Relaxed point defects in Lu2W3O12 (Pbcn)

Each is one defect in a periodic cell, named by the atoms that it adds and removes. Nearby atoms may have rearranged, and its site needn't be the most stable one. Unless it was free, the lattice is the bulk crystal's, which may come from another functional.

One interstitial Na atom (Lu8NaO48W12, net moment 1 μB), relaxed in r2SCAN with the lattice free:
69
Lattice="0.0115 9.8804 -0.075 -0.049 -0.0757 9.995 13.8926 9.8207 9.8521" pbc="T T T"
O 1.126 10.449 1.359
O 2.288 3.349 2.23
W 0.016 9.543 2.41
O 0.948 8.659 3.636
W 1.999 3.806 3.921
W 4.946 8.739 3.876
O 1.9 5.57 4.06
O 4.925 10.506 4.051
O 0.478 3.088 4.478
O 3.657 8.02 4.878
O 3.279 3.198 5.008
Lu 5.417 12.317 5.198
Lu 1.622 7.386 5.282
O 7.436 11.554 5.536
O 5.941 4.248 6.417
O 7.982 6.294 6.392
O 1.092 9.029 6.663
O 4.613 11.513 6.999
O 2.173 6.199 7.072
Na 2.607 2.683 7.297
W 7.021 5.222 7.432
O 9.404 11.311 7.66
O 8.127 14.033 8.254
O 0.802 1.466 8.414
O 6.033 6.183 8.549
W 4.972 10.881 8.701
W 1.914 5.911 8.807
O 6.673 11.431 8.948
O 1.89 4.139 9.053
O 4.93 9.159 9.232
O 0.363 6.61 9.29
O 3.45 11.594 9.454
Lu 8.569 12.242 9.493
Lu 12.215 17.221 9.497
O 3.22 6.624 9.759
O 10.204 7.987 10.083
O 10.626 12.844 10.086
Lu 5.259 7.343 10.248
Lu 1.606 2.311 10.349
O 13.483 12.953 10.532
O 7.353 7.968 10.613
O 11.911 15.376 10.611
O 8.849 10.45 10.757
W 11.916 13.644 10.991
W 8.898 8.706 11.057
O 7.82 13.425 11.183
O 12.97 18.226 11.289
O 5.721 5.544 11.489
O 4.633 8.245 12.174
W 6.875 14.416 12.311
O 11.69 13.415 12.743
O 9.174 8.4 12.785
O 12.786 10.623 13.117
O 7.968 15.464 13.248
O 5.953 13.361 13.399
O 6.477 8.039 14.376
Lu 12.226 12.239 14.505
Lu 8.549 7.287 14.585
O 10.204 11.6 14.906
O 10.582 16.399 14.872
O 13.425 16.514 15.39
O 9.016 9.09 15.749
O 11.999 14.016 15.759
W 11.889 15.785 15.897
W 8.988 10.849 15.967
O 12.833 10.86 16.122
W 13.79 10.041 17.368
O 11.592 16.219 17.591
O 12.744 9.095 18.443
